Relaxed structures: P63mc InN(0001)A on Fd-3m Ge(111)

4 cells of InN(0001)A on 3 of Ge(111), with [2-1-10] along [1-21]; the film is strained by −2.1% and −2.1% in the plane and +1.7% along its normal. The learned potential PET-MAD placed the film on the substrate, for up to three pairs of terminations. DFT then relaxed up to 6 Å on each side of the interface, with the rest of the substrate held and the rest of the film rigid, and the same atoms of each slab alone.

The interface (42 Ge, 3 H, 32 In and 32 N atoms), relaxed in r2SCAN+rVV10:
109
Lattice="0 6.9296 0 -6.0012 -3.4648 0 0 0 60.48" pbc="T T F"
H -5.991 1.156 7.411
H -1.99 1.156 7.411
H -3.99 4.621 7.411
Ge -5.992 1.157 8.953
Ge -1.992 1.157 8.953
Ge -3.992 4.622 8.953
Ge -5.993 -1.153 9.732
Ge -3.993 2.312 9.732
Ge -1.992 5.776 9.732
Ge -5.994 -1.154 12.177
Ge -3.993 2.311 12.177
Ge -1.993 5.775 12.177
Ge -3.994 0.001 12.999
Ge -5.994 3.465 12.999
Ge -1.993 3.465 12.999
Ge -4.001 0 15.448
Ge 0 0 15.448
Ge -2 3.465 15.448
Ge -4.001 -2.31 16.265
Ge -2 1.155 16.265
Ge 0 4.62 16.265
Ge -4.001 -2.31 18.715
Ge -2 1.155 18.715
Ge 0 4.62 18.715
Ge -2 -1.155 19.531
Ge -4.001 2.31 19.531
Ge 0 2.31 19.531
Ge -2 -1.155 21.981
Ge -4.001 2.31 21.981
Ge 0 2.31 21.981
Ge -4.001 0 22.798
Ge 0 0 22.798
Ge -2 3.465 22.798
Ge -3.992 -0.046 25.244
Ge -2.026 3.48 25.243
Ge -5.947 3.488 25.252
Ge -1.996 1.149 25.975
Ge -5.997 1.152 25.971
Ge -3.985 4.619 26.25
Ge -2.099 1.147 28.375
Ge -0.039 4.519 28.368
Ge -4.297 4.432 28.794
Ge -4.092 2.014 29.426
Ge -0.285 2.356 29.409
Ge -1.563 6.006 29.605
N -3.115 5.115 30.006
In -3.67 1.387 32.035
In -0.585 2.985 32.02
In -0.639 6.507 32.048
In -3.56 4.828 32.11
N -5.571 -2.207 32.82
N -2.648 -0.315 32.849
N -5.665 1.286 32.825
N -2.575 3.065 32.813
In -5.597 -2.172 34.978
In -2.624 -0.384 34.992
In -5.628 1.304 34.976
In -2.596 3.052 34.972
N -3.629 1.343 35.731
N -0.6 3.024 35.727
N -3.596 4.786 35.723
N -0.619 6.506 35.727
In -3.611 1.316 37.88
In -0.61 3.049 37.88
In -3.611 4.781 37.88
In -0.61 6.513 37.88
N -5.611 -2.149 38.632
N -2.611 -0.416 38.632
N -5.611 1.316 38.632
N -2.611 3.049 38.632
In -5.611 -2.148 40.79
In -2.61 -0.415 40.79
In -5.611 1.317 40.79
In -2.61 3.049 40.79
N -3.61 1.317 41.542
N -0.609 3.05 41.542
N -3.61 4.782 41.542
N -0.609 6.514 41.542
In -3.611 1.316 43.699
In -0.61 3.049 43.699
In -3.611 4.781 43.699
In -0.61 6.513 43.699
N -5.611 -2.149 44.452
N -2.611 -0.416 44.452
N -5.611 1.316 44.452
N -2.611 3.049 44.452
In -5.611 -2.148 46.61
In -2.61 -0.415 46.61
In -5.611 1.317 46.61
In -2.61 3.049 46.61
N -3.61 1.317 47.362
N -0.609 3.05 47.362
N -3.61 4.782 47.362
N -0.609 6.514 47.362
In -3.628 1.314 49.519
In -0.601 3.061 49.519
In -3.61 4.779 49.504
In -0.6 6.496 49.519
N -5.609 1.314 50.231
N -5.597 -2.151 50.255
N -2.616 -0.429 50.255
N -2.618 3.058 50.255
In -5.8 -2.156 52.412
In -2.514 -0.261 52.412
In -5.61 1.307 52.447
In -2.516 2.876 52.411
N -3.643 1.307 53.097
N -0.595 3.069 53.101
N -0.593 6.476 53.097

The strained slab of P63mc InN(0001)A alone (32 In and 32 N atoms), relaxed in r2SCAN+rVV10:
64
Lattice="0 6.9296 0 -6.0012 -3.4648 0 0 0 35.84" pbc="T T F"
N -1.602 4.769 6.692
In -0.687 3.185 7.904
In -3.432 4.769 7.904
In -0.687 6.355 7.904
N -5.603 -2.16 8.425
In -3.602 1.305 8.547
N -2.596 -0.438 8.928
N -5.614 1.305 8.928
N -2.596 3.047 8.928
In -5.602 -2.159 10.76
In -2.59 -0.448 11.064
In -5.626 1.306 11.064
In -2.59 3.059 11.065
N -3.602 1.305 11.75
N -0.57 2.984 11.717
N -3.664 4.77 11.717
N -0.57 6.557 11.717
In -3.601 1.306 13.886
In -0.601 3.038 13.886
In -3.601 4.771 13.886
In -0.601 6.503 13.886
N -5.602 -2.159 14.638
N -2.602 -0.427 14.638
N -5.602 1.306 14.638
N -2.602 3.038 14.638
In -5.601 -2.158 16.797
In -2.601 -0.426 16.797
In -5.601 1.307 16.797
In -2.601 3.039 16.797
N -3.601 1.307 17.549
N -0.6 3.039 17.549
N -3.601 4.771 17.549
N -0.6 6.504 17.549
In -3.601 1.306 19.706
In -0.601 3.038 19.706
In -3.601 4.771 19.706
In -0.601 6.503 19.706
N -5.602 -2.159 20.458
N -2.602 -0.427 20.458
N -5.602 1.306 20.458
N -2.602 3.038 20.458
In -5.601 -2.158 22.616
In -2.601 -0.426 22.616
In -5.601 1.307 22.616
In -2.601 3.039 22.616
N -3.601 1.307 23.369
N -0.6 3.039 23.369
N -3.601 4.771 23.369
N -0.6 6.504 23.369
In -3.619 1.303 25.526
In -0.592 3.051 25.525
In -3.601 4.768 25.511
In -0.591 6.485 25.526
N -5.6 1.304 26.238
N -5.588 -2.161 26.261
N -2.607 -0.44 26.262
N -2.608 3.047 26.262
In -5.791 -2.166 28.418
In -2.505 -0.272 28.419
In -2.507 2.866 28.417
In -5.601 1.297 28.453
N -3.634 1.297 29.104
N -0.586 3.059 29.108
N -0.584 6.466 29.103

The interface (42 Ge, 3 H, 32 In and 32 N atoms), relaxed in r2SCAN+rVV10:
109
Lattice="0 6.9296 0 -6.0012 -3.4648 0 0 0 60.48" pbc="T T F"
H -5.991 1.156 6.662
H -1.99 1.156 6.662
H -3.99 4.621 6.662
Ge -5.992 1.157 8.204
Ge -1.992 1.157 8.204
Ge -3.992 4.622 8.204
Ge -5.993 -1.153 8.983
Ge -3.993 2.312 8.983
Ge -1.992 5.776 8.983
Ge -5.994 -1.154 11.428
Ge -3.993 2.311 11.428
Ge -1.993 5.775 11.428
Ge -3.994 0.001 12.25
Ge -5.994 3.465 12.25
Ge -1.993 3.465 12.25
Ge -4.001 0 14.699
Ge 0 0 14.699
Ge -2 3.465 14.699
Ge -4.001 -2.31 15.516
Ge -2 1.155 15.516
Ge 0 4.62 15.516
Ge -4.001 -2.31 17.966
Ge -2 1.155 17.966
Ge 0 4.62 17.966
Ge -2 -1.155 18.783
Ge -4.001 2.31 18.783
Ge 0 2.31 18.783
Ge -2 -1.155 21.233
Ge -4.001 2.31 21.233
Ge 0 2.31 21.233
Ge -4.001 0 22.049
Ge 0 0 22.049
Ge -2 3.465 22.049
Ge -5.995 -3.43 24.516
Ge -3.976 -0.081 24.496
Ge -2.008 3.47 24.498
Ge -5.95 1.158 25.163
Ge -2.045 1.175 25.302
Ge -3.974 4.554 25.49
Ge -5.566 1.441 27.545
Ge -2.269 1.476 27.754
Ge -3.847 -2.185 28.088
Ge -5.988 -0.879 28.15
Ge -1.697 -0.888 28.155
In -3.571 0.748 30.496
In -0.61 2.478 30.646
In -0.75 5.95 30.592
Ge -3.657 4.166 30.657
N -4.463 -1.137 31.337
N -4.61 2.573 31.259
N -1.646 0.792 31.44
N -1.866 4.157 31.366
In -4.599 -1.008 33.521
In -4.648 2.468 33.487
In -1.676 4.193 33.537
In -1.642 0.757 33.562
N -0.606 2.491 34.246
N -0.644 5.924 34.235
N -3.654 0.749 34.253
N -3.662 4.176 34.276
In -3.641 0.738 36.422
In -0.64 2.47 36.422
In -3.641 4.203 36.422
In -0.64 5.935 36.422
N -4.641 -0.995 37.174
N -1.64 0.738 37.174
N -4.641 2.47 37.174
N -1.64 4.203 37.174
In -4.641 -0.995 39.331
In -1.641 0.737 39.331
In -4.641 2.469 39.331
In -1.641 4.202 39.331
N -3.642 0.737 40.083
N -0.641 2.469 40.083
N -3.642 4.202 40.083
N -0.641 5.934 40.083
In -3.641 0.738 42.241
In -0.64 2.47 42.241
In -3.641 4.203 42.241
In -0.64 5.935 42.241
N -4.641 -0.995 42.993
N -1.64 0.738 42.993
N -4.641 2.47 42.993
N -1.64 4.203 42.993
In -4.641 -0.995 45.15
In -1.641 0.737 45.15
In -4.641 2.469 45.15
In -1.641 4.202 45.15
N -3.642 0.737 45.902
N -0.641 2.469 45.902
N -3.642 4.202 45.902
N -0.641 5.934 45.902
In -3.634 0.738 48.078
In -0.644 2.462 48.077
In -3.641 4.2 48.055
In -0.642 5.939 48.078
N -4.637 -1.001 48.76
N -1.64 0.736 48.797
N -4.637 2.475 48.768
N -1.647 4.201 48.764
In -4.647 -0.989 50.952
In -1.642 0.732 51.034
In -4.648 2.457 50.962
In -1.629 4.197 50.956
N -3.646 0.732 51.534
N -0.639 2.468 51.532
N -0.64 5.925 51.538
N -3.641 4.201 51.671
In -3.634 4.241 53.867

The strained slab of P63mc InN(0001)A alone (32 In and 32 N atoms), relaxed in r2SCAN+rVV10:
64
Lattice="0 6.9296 0 -6.0012 -3.4648 0 0 0 36" pbc="T T F"
In -3.672 0.798 6.536
In -0.556 2.543 6.534
In -0.6 5.901 6.535
N -4.531 -1.046 6.888
N -1.609 0.77 6.923
N -4.575 2.616 6.887
N -1.722 4.209 6.888
In -4.583 -0.993 9.058
In -4.596 2.542 9.057
In -1.649 4.227 9.058
In -1.609 0.77 9.182
N -3.626 0.777 9.826
N -0.595 2.514 9.826
N -0.606 5.95 9.826
N -3.609 4.235 9.867
In -3.609 0.771 11.996
In -0.608 2.503 11.996
In -3.609 4.236 11.996
In -0.608 5.968 11.996
N -4.609 -0.961 12.748
N -1.608 0.771 12.748
N -4.609 2.504 12.748
N -1.608 4.236 12.748
In -4.609 -0.962 14.905
In -1.609 0.77 14.905
In -4.609 2.503 14.905
In -1.609 4.235 14.905
N -3.609 0.77 15.658
N -0.609 2.503 15.658
N -3.609 4.235 15.658
N -0.609 5.967 15.658
In -3.609 0.771 17.816
In -0.608 2.503 17.816
In -3.609 4.236 17.816
In -0.608 5.968 17.816
N -4.609 -0.961 18.568
N -1.608 0.771 18.568
N -4.609 2.504 18.568
N -1.608 4.236 18.568
In -4.609 -0.962 20.725
In -1.609 0.77 20.725
In -4.609 2.503 20.725
In -1.609 4.235 20.725
N -3.609 0.77 21.477
N -0.609 2.503 21.477
N -3.609 4.235 21.477
N -0.609 5.967 21.477
In -3.609 4.233 23.63
In -3.601 0.771 23.652
In -0.612 2.496 23.652
In -0.61 5.972 23.653
N -4.604 -0.968 24.335
N -4.605 2.508 24.343
N -1.615 4.235 24.339
N -1.608 0.769 24.372
In -4.615 -0.955 26.526
In -4.615 2.49 26.537
In -1.597 4.23 26.531
In -1.61 0.765 26.609
N -3.614 0.765 27.109
N -0.607 2.501 27.106
N -0.608 5.958 27.113
N -3.609 4.234 27.246
In -3.602 4.275 29.442
